Relaxed crystal structures

BiMg7Ta16O48 (Fmmm), relaxed in HSE06:
{"group": "Fmmm", "cell": {"a": 13.439, "b": 13.456, "c": 18.525}, "sites": [["Bi", "4a", 0, 0, 0], ["Mg", "4b", 0, 0, 0.5], ["Mg", "8c", 0, 0.25, 0.25], ["Mg", "8d", 0.25, 0, 0.25], ["Mg", "8e", 0.25, 0.25, 0], ["Ta", "8i", 0, 0, 0.1717], ["Ta", "8i", 0, 0, 0.3357], ["Ta", "16j", 0.25, 0.25, 0.1661], ["Ta", "16m", 0, 0.2453, 0.4143], ["Ta", "16n", 0.2464, 0, 0.4151], ["O", "8h", 0, 0.1653, 0], ["O", "8h", 0, 0.3466, 0], ["O", "16l", 0.1564, 0.25, 0.25], ["O", "16m", 0, 0.1479, 0.337], ["O", "16m", 0, 0.1491, 0.1605], ["O", "16n", 0.0943, 0, 0.2533], ["O", "16n", 0.0999, 0, 0.4131], ["O", "16n", 0.1049, 0, 0.0975], ["O", "16o", 0.2465, 0.0927, 0], ["O", "32p", 0.1487, 0.249, 0.4111], ["O", "32p", 0.2478, 0.1013, 0.3386]]}

Mg7Ta16AsO48 (Fmmm), relaxed in HSE06:
{"group": "Fmmm", "cell": {"a": 13.387, "b": 13.39, "c": 18.42}, "sites": [["Mg", "4a", 0, 0, 0], ["Mg", "8c", 0, 0.25, 0.25], ["Mg", "8d", 0.25, 0, 0.25], ["Mg", "8e", 0.25, 0.25, 0], ["Ta", "8i", 0, 0, 0.1659], ["Ta", "8i", 0, 0, 0.3321], ["Ta", "16j", 0.25, 0.25, 0.1659], ["Ta", "16m", 0, 0.2472, 0.0841], ["Ta", "16n", 0.2483, 0, 0.0851], ["As", "4b", 0, 0, 0.5], ["O", "8g", 0.1563, 0, 0], ["O", "8g", 0.3436, 0, 0], ["O", "16k", 0.25, 0.1561, 0.25], ["O", "16m", 0, 0.0942, 0.2489], ["O", "16m", 0, 0.1004, 0.0874], ["O", "16m", 0, 0.0998, 0.4112], ["O", "16n", 0.1487, 0, 0.1622], ["O", "16n", 0.1488, 0, 0.3384], ["O", "16o", 0.0938, 0.251, 0], ["O", "32p", 0.1006, 0.2495, 0.3386], ["O", "32p", 0.2494, 0.1488, 0.0884]]}

Mg7CdTa16O48 (Fmmm), relaxed in HSE06:
{"group": "Fmmm", "cell": {"a": 13.403, "b": 13.417, "c": 18.445}, "sites": [["Mg", "4a", 0, 0, 0], ["Mg", "8c", 0, 0.25, 0.25], ["Mg", "8d", 0.25, 0, 0.25], ["Mg", "8e", 0.25, 0.25, 0], ["Cd", "4b", 0, 0, 0.5], ["Ta", "8i", 0, 0, 0.1655], ["Ta", "8i", 0, 0, 0.3316], ["Ta", "16j", 0.25, 0.25, 0.1661], ["Ta", "16m", 0, 0.248, 0.0844], ["Ta", "16n", 0.2479, 0, 0.0846], ["O", "8g", 0.1542, 0, 0], ["O", "8g", 0.3383, 0, 0], ["O", "16k", 0.25, 0.1562, 0.25], ["O", "16m", 0, 0.094, 0.2485], ["O", "16m", 0, 0.1003, 0.0877], ["O", "16m", 0, 0.1063, 0.4045], ["O", "16n", 0.1483, 0, 0.1624], ["O", "16n", 0.1489, 0, 0.3388], ["O", "16o", 0.0935, 0.2508, 0], ["O", "32p", 0.1017, 0.2474, 0.1619], ["O", "32p", 0.2499, 0.1485, 0.4115]]}

Mg7CrTa16O48 (Fmmm), relaxed in PBEsol:
{"group": "Fmmm", "cell": {"a": 13.365, "b": 13.366, "c": 18.321}, "sites": [["Mg", "4a", 0, 0, 0], ["Mg", "8c", 0, 0.25, 0.25], ["Mg", "8d", 0.25, 0, 0.25], ["Mg", "8e", 0.25, 0.25, 0], ["Cr", "4b", 0, 0, 0.5], ["Ta", "8i", 0, 0, 0.167], ["Ta", "8i", 0, 0, 0.3348], ["Ta", "16j", 0.25, 0.25, 0.166], ["Ta", "16m", 0, 0.2489, 0.0837], ["Ta", "16n", 0.2497, 0, 0.0835], ["O", "8g", 0.154, 0, 0], ["O", "8g", 0.3462, 0, 0], ["O", "16k", 0.25, 0.1553, 0.25], ["O", "16m", 0, 0.0948, 0.2508], ["O", "16m", 0, 0.0991, 0.4162], ["O", "16m", 0, 0.1014, 0.0882], ["O", "16n", 0.1485, 0, 0.1623], ["O", "16n", 0.1483, 0, 0.338], ["O", "16o", 0.095, 0.2495, 0], ["O", "32p", 0.1009, 0.2483, 0.3381], ["O", "32p", 0.2496, 0.1487, 0.0879]]}

Mg7NiTa16O48 (Fmmm), relaxed in HSE06:
{"group": "Fmmm", "cell": {"a": 13.351, "b": 13.371, "c": 18.35}, "sites": [["Mg", "4a", 0, 0, 0], ["Mg", "8c", 0, 0.25, 0.25], ["Mg", "8d", 0.25, 0, 0.25], ["Mg", "8e", 0.25, 0.25, 0], ["Ni", "4b", 0, 0, 0.5], ["Ta", "8i", 0, 0, 0.1671], ["Ta", "8i", 0, 0, 0.3355], ["Ta", "16j", 0.25, 0.25, 0.166], ["Ta", "16m", 0, 0.2488, 0.0839], ["Ta", "16n", 0.2498, 0, 0.416], ["O", "8g", 0.1563, 0, 0], ["O", "8g", 0.345, 0, 0], ["O", "16k", 0.25, 0.1559, 0.25], ["O", "16m", 0, 0.094, 0.2505], ["O", "16m", 0, 0.101, 0.0882], ["O", "16m", 0, 0.1019, 0.4124], ["O", "16n", 0.1488, 0, 0.162], ["O", "16n", 0.1487, 0, 0.3381], ["O", "16o", 0.0943, 0.2492, 0], ["O", "32p", 0.1012, 0.25, 0.1619], ["O", "32p", 0.2499, 0.1487, 0.4118]]}

Mg7Ta16VO48 (Fmmm), relaxed in HSE06:
{"group": "Fmmm", "cell": {"a": 13.369, "b": 13.39, "c": 18.358}, "sites": [["Mg", "4a", 0, 0, 0], ["Mg", "8c", 0, 0.25, 0.25], ["Mg", "8d", 0.25, 0, 0.25], ["Mg", "8e", 0.25, 0.25, 0], ["Ta", "8i", 0, 0, 0.1678], ["Ta", "8i", 0, 0, 0.3359], ["Ta", "16j", 0.25, 0.25, 0.166], ["Ta", "16m", 0, 0.2475, 0.084], ["Ta", "16n", 0.2492, 0, 0.0842], ["V", "4b", 0, 0, 0.5], ["O", "8g", 0.1555, 0, 0], ["O", "8g", 0.3431, 0, 0], ["O", "16k", 0.25, 0.156, 0.25], ["O", "16m", 0, 0.094, 0.2504], ["O", "16m", 0, 0.1006, 0.0882], ["O", "16m", 0, 0.1029, 0.4115], ["O", "16n", 0.1486, 0, 0.1623], ["O", "16n", 0.1488, 0, 0.3385], ["O", "16o", 0.0941, 0.2491, 0], ["O", "32p", 0.1012, 0.2496, 0.1619], ["O", "32p", 0.2499, 0.1486, 0.0883]]}

Mg7MnTa16O48 (Fmmm), relaxed in HSE06:
{"group": "Fmmm", "cell": {"a": 13.374, "b": 13.387, "c": 18.402}, "sites": [["Mg", "4a", 0, 0, 0], ["Mg", "8c", 0, 0.25, 0.25], ["Mg", "8d", 0.25, 0, 0.25], ["Mg", "8e", 0.25, 0.25, 0], ["Mn", "4b", 0, 0, 0.5], ["Ta", "8i", 0, 0, 0.1658], ["Ta", "8i", 0, 0, 0.3329], ["Ta", "16j", 0.25, 0.25, 0.1661], ["Ta", "16m", 0, 0.2491, 0.0841], ["Ta", "16n", 0.2492, 0, 0.0842], ["O", "8g", 0.1552, 0, 0], ["O", "8g", 0.3422, 0, 0], ["O", "16k", 0.25, 0.156, 0.25], ["O", "16m", 0, 0.094, 0.2494], ["O", "16m", 0, 0.1009, 0.088], ["O", "16m", 0, 0.1034, 0.4088], ["O", "16n", 0.1486, 0, 0.162], ["O", "16n", 0.1488, 0, 0.3383], ["O", "16o", 0.0939, 0.2502, 0], ["O", "32p", 0.1014, 0.2489, 0.1619], ["O", "32p", 0.2498, 0.1486, 0.4117]]}

Mg7Ta16SbO48 (Fmmm), relaxed in HSE06:
{"group": "Fmmm", "cell": {"a": 13.418, "b": 13.431, "c": 18.502}, "sites": [["Mg", "4a", 0, 0, 0], ["Mg", "8c", 0, 0.25, 0.25], ["Mg", "8d", 0.25, 0, 0.25], ["Mg", "8e", 0.25, 0.25, 0], ["Ta", "8i", 0, 0, 0.1647], ["Ta", "8i", 0, 0, 0.3292], ["Ta", "16j", 0.25, 0.25, 0.166], ["Ta", "16m", 0, 0.2463, 0.0855], ["Ta", "16n", 0.2467, 0, 0.0846], ["Sb", "4b", 0, 0, 0.5], ["O", "8h", 0, 0.1545, 0], ["O", "8h", 0, 0.338, 0], ["O", "16l", 0.1563, 0.25, 0.25], ["O", "16m", 0, 0.1482, 0.1626], ["O", "16m", 0, 0.1491, 0.339], ["O", "16n", 0.0944, 0, 0.247], ["O", "16n", 0.1001, 0, 0.0869], ["O", "16n", 0.1027, 0, 0.4052], ["O", "16o", 0.247, 0.4069, 0], ["O", "32p", 0.1488, 0.2491, 0.0887], ["O", "32p", 0.2489, 0.101, 0.1613]]}
